Relaxed structures: P63/mmc PtSn(10-10) on Fm-3m MgO(100)

3 cells of PtSn(10-10) on 8 of MgO(100), with [1-210] along [001]; the film is strained by +2.1% and +1.4% in the plane and −1.6% along its normal. The learned potential PET-MAD placed the film on the substrate, for up to three pairs of terminations. DFT then relaxed up to 6 Å on each side of the interface, with the rest of the substrate held and the rest of the film rigid, and the same atoms of each slab alone.

The interface (72 Mg, 72 O, 24 Pt and 24 Sn atoms), relaxed in r2SCAN+rVV10:
192
Lattice="2.9591 2.9591 0 -11.8363 11.8363 0 0 0 44.8" pbc="T T F"
O 1.477 1.479 6.593
Mg -0.003 2.959 6.609
Mg 2.956 2.959 6.609
O -1.482 4.438 6.593
O 1.477 4.438 6.593
Mg -2.962 5.918 6.609
Mg -0.003 5.918 6.609
O -4.441 7.397 6.593
O -1.482 7.397 6.593
Mg -5.921 8.877 6.609
Mg -2.962 8.877 6.609
O -7.4 10.357 6.593
O -4.441 10.356 6.593
Mg -8.88 11.836 6.609
Mg -5.921 11.836 6.609
O -7.4 13.316 6.593
Mg 1.477 1.479 8.697
O -0.003 2.958 8.716
O 2.956 2.958 8.716
Mg -1.482 4.439 8.697
Mg 1.477 4.439 8.697
O -2.962 5.918 8.716
O -0.003 5.918 8.716
Mg -4.441 7.397 8.697
Mg -1.482 7.397 8.697
O -5.921 8.877 8.716
O -2.962 8.877 8.716
Mg -7.4 10.357 8.697
Mg -4.441 10.357 8.697
O -8.88 11.836 8.716
O -5.921 11.836 8.716
Mg -7.4 13.316 8.697
O 1.478 1.479 10.809
Mg -0.002 2.959 10.791
Mg 2.957 2.959 10.791
O -1.481 4.438 10.809
O 1.478 4.438 10.809
Mg -2.961 5.918 10.791
Mg -0.002 5.918 10.791
O -4.44 7.397 10.809
O -1.481 7.397 10.809
Mg -5.92 8.877 10.791
Mg -2.961 8.877 10.791
O -7.4 10.356 10.809
O -4.44 10.356 10.809
Mg -8.879 11.836 10.791
Mg -5.92 11.836 10.791
O -7.4 13.315 10.809
O 0 0 12.891
Mg -1.479 1.479 12.891
Mg 1.48 1.48 12.891
O -2.959 2.959 12.891
O 0 2.959 12.891
Mg -4.439 4.439 12.891
Mg -1.48 4.439 12.891
O -5.918 5.918 12.891
O -2.959 5.918 12.891
Mg -7.398 7.398 12.891
Mg -4.439 7.398 12.891
O -8.877 8.877 12.891
O -5.918 8.877 12.891
Mg -10.357 10.357 12.891
Mg -7.398 10.357 12.891
O -8.877 11.836 12.891
Mg 0 0 14.984
O -1.479 1.479 14.984
O 1.48 1.48 14.984
Mg -2.959 2.959 14.984
Mg 0 2.959 14.984
O -4.439 4.439 14.984
O -1.48 4.439 14.984
Mg -5.918 5.918 14.984
Mg -2.959 5.918 14.984
O -7.398 7.398 14.984
O -4.439 7.398 14.984
Mg -8.877 8.877 14.984
Mg -5.918 8.877 14.984
O -10.357 10.357 14.984
O -7.398 10.357 14.984
Mg -8.877 11.836 14.984
O 0 0 17.076
Mg -1.48 1.48 17.076
Mg 1.48 1.48 17.076
O -2.959 2.959 17.076
O 0 2.959 17.076
Mg -4.439 4.439 17.076
Mg -1.48 4.439 17.076
O -5.918 5.918 17.076
O -2.959 5.918 17.076
Mg -7.398 7.398 17.076
Mg -4.439 7.398 17.076
O -8.877 8.877 17.076
O -5.918 8.877 17.076
Mg -10.357 10.357 17.076
Mg -7.398 10.357 17.076
O -8.877 11.836 17.076
O -1.472 1.472 19.16
Mg -2.959 2.959 19.167
Mg 0.001 2.958 19.164
O -4.446 4.446 19.161
O -1.48 4.439 19.156
Mg -5.92 5.92 19.182
Mg -2.96 5.919 19.165
O -7.407 7.407 19.193
O -4.451 7.41 19.179
Mg -8.877 8.877 19.183
Mg -5.916 8.875 19.185
O -10.347 10.347 19.193
O -7.397 10.356 19.194
Mg -11.834 11.834 19.181
Mg -8.879 11.838 19.185
O -10.345 13.303 19.178
O -2.959 2.959 21.236
O 0.006 2.953 21.233
Mg -1.479 4.438 21.248
O -2.965 5.924 21.234
Mg -1.485 1.485 21.258
Mg 1.474 1.485 21.281
Mg -4.433 4.432 21.259
O -5.925 5.925 21.281
Mg -7.391 7.391 21.317
Mg -4.433 7.392 21.282
O -8.877 8.877 21.342
O -5.937 8.896 21.322
Mg -10.364 10.364 21.316
Mg -7.398 10.356 21.264
O -11.829 11.829 21.279
O -8.858 11.817 21.321
O -1.488 1.488 23.326
Mg -0.041 3 23.288
O -4.429 4.429 23.327
O -1.479 4.438 23.323
Mg -2.917 5.876 23.29
Mg -0.029 0.029 23.424
O 1.456 1.503 23.406
Mg -2.959 2.958 23.41
Mg -5.889 5.889 23.425
O -7.397 7.397 23.398
O -4.415 7.374 23.41
Mg -5.859 8.818 23.433
Mg -8.878 8.877 23.434
O -10.358 10.357 23.397
Mg -8.938 11.896 23.43
O -7.399 10.357 23.678
Sn -7.406 10.362 25.973
Sn 0.538 2.418 26.158
Sn -3.518 6.473 26.155
Pt -4.937 10.852 26.845
Pt -6.918 12.833 26.844
Pt 0.97 4.944 26.977
Pt -0.99 6.904 26.972
Pt -2.989 8.903 27.023
Pt -8.867 14.781 27.026
Sn -1.49 4.445 27.985
Sn -5.473 8.429 27.96
Sn -9.34 12.296 27.96
Sn -5.928 11.842 29.223
Sn 1.949 3.965 29.317
Sn -1.968 7.882 29.315
Pt -6.423 9.378 30.337
Pt -8.392 11.347 30.338
Pt -0.508 3.463 30.375
Pt -2.47 5.425 30.375
Pt -4.457 7.412 30.36
Pt -10.357 13.312 30.361
Sn -0.01 5.924 31.496
Sn -3.955 9.869 31.496
Sn -7.901 13.815 31.496
Sn 0.483 2.472 32.723
Sn -3.463 6.417 32.723
Sn -7.408 10.362 32.723
Pt 2.949 2.963 33.848
Pt 0.978 4.935 33.85
Pt -0.996 6.908 33.848
Pt -2.968 8.88 33.85
Pt -4.942 10.854 33.848
Pt -6.913 12.826 33.85
Sn -1.489 4.444 34.97
Sn -5.435 8.389 34.97
Sn -9.38 12.335 34.97
Sn 1.963 3.949 36.214
Sn -1.983 7.894 36.214
Sn -5.928 11.84 36.214
Pt 1.457 1.493 37.284
Pt -0.492 3.443 37.28
Pt -2.488 5.439 37.284
Pt -4.438 7.389 37.28
Pt -6.434 9.384 37.284
Pt -8.383 11.334 37.28
Sn -0.01 5.921 38.27
Sn -3.955 9.867 38.27
Sn -7.901 13.812 38.27

The strained slab of P63/mmc PtSn(10-10) alone (24 Pt and 24 Sn atoms), relaxed in r2SCAN+rVV10:
48
Lattice="2.9591 2.9591 0 -11.8363 11.8363 0 0 0 25.6" pbc="T T F"
Sn 0.481 2.469 6.666
Sn -3.464 6.415 6.666
Sn -7.41 10.36 6.666
Pt 2.947 2.962 7.676
Pt 0.974 4.936 7.676
Pt -0.998 6.907 7.676
Pt -2.972 8.881 7.676
Pt -4.943 10.853 7.676
Pt -6.917 12.826 7.676
Sn -1.492 4.442 8.652
Sn -5.437 8.387 8.652
Sn -9.382 12.333 8.652
Sn 1.96 3.949 9.968
Sn -1.985 7.894 9.968
Sn -5.93 11.84 9.968
Pt 1.473 1.477 11.052
Pt -0.511 3.461 11.052
Pt -2.472 5.423 11.052
Pt -4.457 7.407 11.052
Pt -6.418 9.368 11.052
Pt -8.402 11.352 11.052
Sn -0.012 5.922 12.186
Sn -3.958 9.867 12.186
Sn -7.903 13.812 12.186
Sn 0.481 2.469 13.414
Sn -3.465 6.415 13.414
Sn -7.41 10.36 13.414
Pt 2.947 2.961 14.539
Pt 0.975 4.933 14.541
Pt -0.999 6.906 14.539
Pt -2.97 8.878 14.541
Pt -4.944 10.852 14.539
Pt -6.916 12.823 14.541
Sn -1.492 4.442 15.661
Sn -5.437 8.387 15.661
Sn -9.383 12.333 15.661
Sn 1.96 3.947 16.904
Sn -1.985 7.892 16.904
Sn -5.93 11.838 16.904
Pt 1.455 1.491 17.975
Pt -0.495 3.441 17.97
Pt -2.49 5.436 17.975
Pt -4.44 7.386 17.97
Pt -6.436 9.382 17.975
Pt -8.386 11.332 17.97
Sn -0.012 5.919 18.961
Sn -3.957 9.864 18.961
Sn -7.903 13.81 18.961
